Relaxed structures: Aem2 Bi2TeO5(100) on P63/mmc WSe2(0001)

1 cell of Bi2TeO5(100) on 5 of WSe2(0001), with [001] along [1-100]; the film is strained by +4.0% and +0.4% in the plane and −1.3% along its normal. The learned potential PET-MAD placed the film on the substrate, for up to three pairs of terminations. DFT then relaxed up to 6 Å on each side of the interface, with the rest of the substrate held and the rest of the film rigid, and the same atoms of each slab alone.

The interface (16 Bi, 40 O, 40 Se, 8 Te and 20 W atoms), relaxed in r2SCAN+rVV10:
124
Lattice="0 5.7146 0 -8.2483 -2.8573 0 0 0 60.48" pbc="T T F"
Se -6.592 -1.912 6.736
Se -8.242 0.946 6.736
Se -4.942 0.946 6.736
Se -1.643 0.946 6.736
Se -3.293 3.803 6.736
W -8.245 -0.959 8.4
W -4.945 -0.959 8.4
W -6.595 1.898 8.4
W -3.296 1.898 8.4
W -1.646 4.755 8.4
Se -6.595 -1.912 10.06
Se -8.245 0.945 10.06
Se -4.945 0.945 10.06
Se -1.646 0.945 10.06
Se -3.296 3.802 10.06
Se -4.949 -0.952 13.376
Se -6.599 1.905 13.376
Se -3.299 1.905 13.376
Se 0 1.905 13.376
Se -1.65 4.762 13.376
W -6.599 -1.905 15.043
W -4.949 0.952 15.043
W -1.65 0.952 15.043
W -3.299 3.81 15.043
W 0 3.81 15.043
Se -4.949 -0.952 16.709
Se -6.599 1.905 16.709
Se -3.299 1.905 16.709
Se 0 1.905 16.709
Se -1.65 4.762 16.709
Se -6.599 -1.905 19.918
Se -4.949 0.952 19.918
Se -1.65 0.952 19.918
Se -3.299 3.81 19.918
Se 0 3.81 19.918
W -4.949 -0.952 21.584
W -6.599 1.905 21.584
W -3.299 1.905 21.584
W 0 1.905 21.584
W -1.65 4.762 21.584
Se -6.599 -1.905 23.25
Se -4.949 0.952 23.25
Se -1.65 0.952 23.25
Se -3.299 3.81 23.25
Se 0 3.81 23.25
Se -6.575 1.827 26.546
Se -3.275 1.825 26.546
Se -1.628 4.682 26.546
Se -8.223 -1.033 26.55
Se -4.927 -1.033 26.551
W -6.576 -1.986 28.218
W -8.226 0.875 28.213
W -4.925 0.876 28.214
W -1.627 0.872 28.213
W -3.275 3.729 28.214
Se -8.226 -1.031 29.884
Se -4.925 -1.03 29.884
Se -6.576 1.823 29.872
Se -3.272 1.821 29.878
Se -1.629 4.678 29.879
O -4.938 2.064 32.731
O -8.185 2.184 32.785
Bi -6.617 0.627 33.271
Te -1.141 0.64 33.341
Te -3.864 3.469 33.33
O -5.116 -1.096 34.105
O -8.23 -0.986 34.151
O -1.802 -0.191 34.867
O -3.226 2.674 34.891
O -6.525 1.25 35.216
Bi -3.938 0.725 36.237
Bi -6.652 3.232 36.164
Bi -1.133 3.461 36.296
O -8.1 2.187 37.335
O -5.137 2.287 37.345
O -2.498 1.776 37.469
O -2.496 4.631 37.541
O -8.101 -0.679 37.666
O -5.123 -0.58 37.697
Bi -1.135 0.606 38.722
Bi -3.924 3.594 38.773
Bi -6.646 0.358 38.876
O -6.558 -1.593 39.831
O -3.207 -0.2 40.176
O -1.695 2.587 40.209
O -5.354 1.551 40.931
O -0.127 4.901 40.932
Te -3.891 0.659 41.704
Te -1.171 3.538 41.711
Bi -6.641 -2.291 41.785
O -8.052 -0.465 42.33
O -4.78 -0.864 42.395
O -4.779 1.986 43.987
O -8.054 2.388 44.057
Bi -6.65 0.564 44.602
Te -1.173 0.678 44.671
Te -3.903 3.514 44.686
O -5.37 -1.309 45.448
O -0.128 2.035 45.454
O -1.702 -0.266 46.175
O -3.226 2.663 46.219
O -6.55 1.258 46.558
Bi -6.645 3.21 47.501
Bi -3.923 0.736 47.611
Bi -1.136 3.461 47.659
O -8.1 2.174 48.711
O -5.122 2.281 48.684
O -2.498 1.776 48.84
O -2.496 4.631 48.912
O -8.101 -0.679 49.037
O -5.123 -0.58 49.068
Bi -1.127 0.609 50.087
Bi -6.653 0.39 50.221
Bi -3.925 3.579 50.155
O -6.549 -1.579 51.206
O -3.196 -0.213 51.522
O -1.811 2.644 51.518
O -8.213 1.836 52.227
O -5.163 1.694 52.279
Te -1.149 3.486 53.05
Bi -6.631 -2.211 53.149
Te -3.879 0.581 53.076
O -4.906 -0.858 53.712
O -8.225 -0.704 53.668

The strained slab of Aem2 Bi2TeO5(100) alone (16 Bi, 40 O and 8 Te atoms), relaxed in r2SCAN+rVV10:
64
Lattice="0 5.7146 0 -8.2483 -2.8573 0 0 0 34.56" pbc="T T F"
O -4.945 2.053 6.785
O -8.234 2.129 6.855
Bi -6.62 0.648 7.347
Te -1.14 0.62 7.443
Te -3.877 3.454 7.411
O -5.125 -1.124 8.207
O -8.199 -1.047 8.263
O -1.823 -0.214 8.956
O -3.213 2.64 8.95
O -6.53 1.271 9.287
Bi -3.936 0.725 10.331
Bi -6.65 3.249 10.258
Bi -1.129 3.462 10.389
O -8.102 2.185 11.421
O -5.131 2.285 11.434
O -2.496 1.772 11.564
O -2.494 4.626 11.636
O -8.099 -0.684 11.762
O -5.121 -0.584 11.792
Bi -1.133 0.602 12.817
Bi -3.921 3.589 12.868
Bi -6.644 0.353 12.971
O -6.556 -1.597 13.926
O -3.205 -0.204 14.271
O -1.693 2.582 14.304
O -5.352 1.547 15.026
O -0.125 4.896 15.027
Te -3.889 0.654 15.799
Te -1.169 3.534 15.806
Bi -6.638 -2.295 15.88
O -8.049 -0.469 16.425
O -4.778 -0.869 16.49
O -4.777 1.982 18.082
O -8.052 2.384 18.152
Bi -6.648 0.559 18.697
Te -1.171 0.674 18.766
Te -3.901 3.51 18.781
O -5.368 -1.313 19.543
O -0.125 2.031 19.549
O -1.7 -0.27 20.27
O -3.224 2.659 20.314
O -6.548 1.254 20.653
Bi -6.643 3.205 21.596
Bi -3.921 0.732 21.706
Bi -1.134 3.456 21.754
O -8.098 2.17 22.806
O -5.119 2.277 22.779
O -2.496 1.772 22.935
O -2.494 4.626 23.007
O -8.099 -0.684 23.133
O -5.121 -0.584 23.163
Bi -1.125 0.605 24.183
Bi -6.65 0.386 24.316
Bi -3.923 3.575 24.25
O -6.547 -1.583 25.301
O -3.194 -0.218 25.617
O -1.809 2.64 25.613
O -8.211 1.832 26.322
O -5.16 1.689 26.374
Te -1.147 3.482 27.145
Bi -6.629 -2.215 27.244
Te -3.877 0.577 27.171
O -4.904 -0.863 27.807
O -8.223 -0.709 27.763
